Relaxed structures: Au4Ga3Sn3

One point defect at a time was put into Au4Ga3Sn3: Sn vacancy (site 3 of 3); Ga-on-Au antisite (site 2 of 4); Au vacancy (site 4 of 4). The perfect cell has 40 atoms. Its lattice was held, and the atoms relaxed.

Au4Ga3Sn3 (P3m1), relaxed in PBEsol:
{"group": "P3m1", "cell": {"a": 4.354, "c": 12.903}, "sites": [["Au", "1a", 0, 0, 0.0006], ["Au", "1a", 0, 0, 0.2238], ["Au", "1b", "1/3", "2/3", 0.4897], ["Au", "1b", "1/3", "2/3", 0.7097], ["Ga", "1a", 0, 0, 0.4236], ["Ga", "1a", 0, 0, 0.778], ["Ga", "1b", "1/3", "2/3", 0.2903], ["Sn", "1b", "1/3", "2/3", 0.9203], ["Sn", "1c", "2/3", "1/3", 0.1191], ["Sn", "1c", "2/3", "1/3", 0.5968]]}

A neutral Sn vacancy (site 3 of 3) in Au4Ga3Sn3 (P3m1), 40-atom cell, relaxed in r2SCAN:
{"group": "P3m1", "cell": {"a": 8.736, "c": 13.003}, "sites": [["Au", "1b", "1/3", "2/3", 0.4896], ["Au", "1b", "1/3", "2/3", 0.7077], ["Au", "1c", "2/3", "1/3", 0.003], ["Au", "1c", "2/3", "1/3", 0.2252], ["Au", "3d", 0.1671, 0.3341, 0.2266], ["Au", "3d", 0.1683, 0.3366, 0.0011], ["Au", "3d", 0.3342, 0.1671, 0.4912], ["Au", "3d", 0.3433, 0.1717, 0.7089], ["Ga", "1b", "1/3", "2/3", 0.2936], ["Ga", "1c", "2/3", "1/3", 0.4229], ["Ga", "1c", "2/3", "1/3", 0.7887], ["Ga", "3d", 0.1614, 0.3228, 0.7631], ["Ga", "3d", 0.1622, 0.3245, 0.429], ["Ga", "3d", 0.3307, 0.1653, 0.2928], ["Sn", "1a", 0, 0, 0.1229], ["Sn", "1b", "1/3", "2/3", 0.9146], ["Sn", "3d", 0.0003, 0.5001, 0.5955], ["Sn", "3d", 0.0016, 0.5008, 0.1201], ["Sn", "3d", 0.3287, 0.1643, 0.9193]]}

A neutral Sn vacancy (site 3 of 3) in Au4Ga3Sn3 (P3m1), 40-atom cell, relaxed in PBEsol:
{"group": "P3m1", "cell": {"a": 8.708, "c": 12.903}, "sites": [["Au", "1a", 0, 0, 0.003], ["Au", "1a", 0, 0, 0.2247], ["Au", "1c", "2/3", "1/3", 0.4899], ["Au", "1c", "2/3", "1/3", 0.7074], ["Au", "3d", 0.1623, 0.3246, 0.7087], ["Au", "3d", 0.1666, 0.3332, 0.492], ["Au", "3d", 0.5002, 0.0005, 0.2257], ["Au", "3d", 0.5015, 0.003, 0.0013], ["Ga", "1a", 0, 0, 0.4241], ["Ga", "1a", 0, 0, 0.7863], ["Ga", "1c", "2/3", "1/3", 0.2925], ["Ga", "3d", 0.0086, 0.5043, 0.4294], ["Ga", "3d", 0.0099, 0.5049, 0.7646], ["Ga", "3d", 0.1679, 0.3358, 0.2922], ["Sn", "1b", "1/3", "2/3", 0.1207], ["Sn", "1c", "2/3", "1/3", 0.9156], ["Sn", "3d", 0.1687, 0.3373, 0.92], ["Sn", "3d", 0.3337, 0.1668, 0.5959], ["Sn", "3d", 0.3346, 0.1673, 0.1192]]}

A neutral Ga-on-Au antisite (site 2 of 4) in Au4Ga3Sn3 (P3m1), 40-atom cell, relaxed in r2SCAN:
{"group": "P3m1", "cell": {"a": 8.736, "c": 13.003}, "sites": [["Au", "1a", 0, 0, 0.0152], ["Au", "1c", "2/3", "1/3", 0.4863], ["Au", "1c", "2/3", "1/3", 0.7095], ["Au", "3d", 0.0017, 0.5008, 0.997], ["Au", "3d", 0.0028, 0.5014, 0.2243], ["Au", "3d", 0.1661, 0.3322, 0.7106], ["Au", "3d", 0.167, 0.334, 0.489], ["Ga", "1a", 0, 0, 0.2252], ["Ga", "1a", 0, 0, 0.4264], ["Ga", "1a", 0, 0, 0.776], ["Ga", "1c", "2/3", "1/3", 0.2892], ["Ga", "3d", 0.0003, 0.5002, 0.7789], ["Ga", "3d", 0.0008, 0.5004, 0.4229], ["Ga", "3d", 0.1673, 0.3345, 0.291], ["Sn", "1b", "1/3", "2/3", 0.1153], ["Sn", "1b", "1/3", "2/3", 0.5984], ["Sn", "1c", "2/3", "1/3", 0.9189], ["Sn", "3d", 0.1626, 0.3251, 0.9204], ["Sn", "3d", 0.3356, 0.1678, 0.5966], ["Sn", "3d", 0.342, 0.171, 0.1186]]}

A neutral Ga-on-Au antisite (site 2 of 4) in Au4Ga3Sn3 (P3m1), 40-atom cell, relaxed in PBEsol:
{"group": "P3m1", "cell": {"a": 8.708, "c": 12.903}, "sites": [["Au", "1a", 0, 0, 0.4873], ["Au", "1a", 0, 0, 0.7095], ["Au", "1b", "1/3", "2/3", 0.0154], ["Au", "3d", 0.0011, 0.5005, 0.7102], ["Au", "3d", 0.3352, 0.1676, 0.9975], ["Au", "3d", 0.3359, 0.1679, 0.2234], ["Au", "3d", 0.5003, 0.0006, 0.4898], ["Ga", "1a", 0, 0, 0.2888], ["Ga", "1b", "1/3", "2/3", 0.2249], ["Ga", "1b", "1/3", "2/3", 0.4276], ["Ga", "1b", "1/3", "2/3", 0.7749], ["Ga", "3d", 0.3337, 0.1669, 0.7784], ["Ga", "3d", 0.3339, 0.167, 0.4235], ["Ga", "3d", 0.501, 0.002, 0.2904], ["Sn", "1a", 0, 0, 0.9198], ["Sn", "1c", "2/3", "1/3", 0.1146], ["Sn", "1c", "2/3", "1/3", 0.5984], ["Sn", "3d", 0.0081, 0.5041, 0.921], ["Sn", "3d", 0.1623, 0.3246, 0.1177], ["Sn", "3d", 0.1654, 0.3308, 0.5971]]}

A neutral Au vacancy (site 4 of 4) in Au4Ga3Sn3 (P3m1), 40-atom cell, relaxed in r2SCAN:
{"group": "P3m1", "cell": {"a": 8.736, "c": 13.003}, "sites": [["Au", "1a", 0, 0, 0.5037], ["Au", "1b", "1/3", "2/3", 0.221], ["Au", "1b", "1/3", "2/3", 0.9954], ["Au", "3d", 0.0053, 0.5027, 0.4892], ["Au", "3d", 0.319, 0.1595, 0.0007], ["Au", "3d", 0.3266, 0.1633, 0.2275], ["Au", "3d", 0.5001, 0.0001, 0.7121], ["Ga", "1a", 0, 0, 0.2995], ["Ga", "1b", "1/3", "2/3", 0.4232], ["Ga", "1b", "1/3", "2/3", 0.7831], ["Ga", "3d", 0.0021, 0.5011, 0.2907], ["Ga", "3d", 0.3232, 0.1616, 0.7723], ["Ga", "3d", 0.3302, 0.1651, 0.4268], ["Sn", "1a", 0, 0, 0.8793], ["Sn", "1c", "2/3", "1/3", 0.131], ["Sn", "1c", "2/3", "1/3", 0.5921], ["Sn", "3d", 0.1652, 0.3304, 0.1139], ["Sn", "3d", 0.1652, 0.3304, 0.6008], ["Sn", "3d", 0.5052, 0.0104, 0.9225]]}

A neutral Au vacancy (site 4 of 4) in Au4Ga3Sn3 (P3m1), 40-atom cell, relaxed in PBEsol:
{"group": "P3m1", "cell": {"a": 8.708, "c": 12.903}, "sites": [["Au", "1a", 0, 0, 0.5029], ["Au", "1b", "1/3", "2/3", 0.221], ["Au", "1b", "1/3", "2/3", 0.9962], ["Au", "3d", 0.0002, 0.5001, 0.7116], ["Au", "3d", 0.0051, 0.5025, 0.4904], ["Au", "3d", 0.3191, 0.1596, 0.0009], ["Au", "3d", 0.3278, 0.1639, 0.2265], ["Ga", "1a", 0, 0, 0.2978], ["Ga", "1b", "1/3", "2/3", 0.4241], ["Ga", "1b", "1/3", "2/3", 0.7821], ["Ga", "3d", 0.0014, 0.5007, 0.2905], ["Ga", "3d", 0.3213, 0.1607, 0.7706], ["Ga", "3d", 0.3311, 0.1655, 0.4275], ["Sn", "1a", 0, 0, 0.8838], ["Sn", "1c", "2/3", "1/3", 0.1263], ["Sn", "1c", "2/3", "1/3", 0.594], ["Sn", "3d", 0.1642, 0.3285, 0.6018], ["Sn", "3d", 0.1656, 0.3312, 0.1142], ["Sn", "3d", 0.505, 0.0101, 0.9227]]}
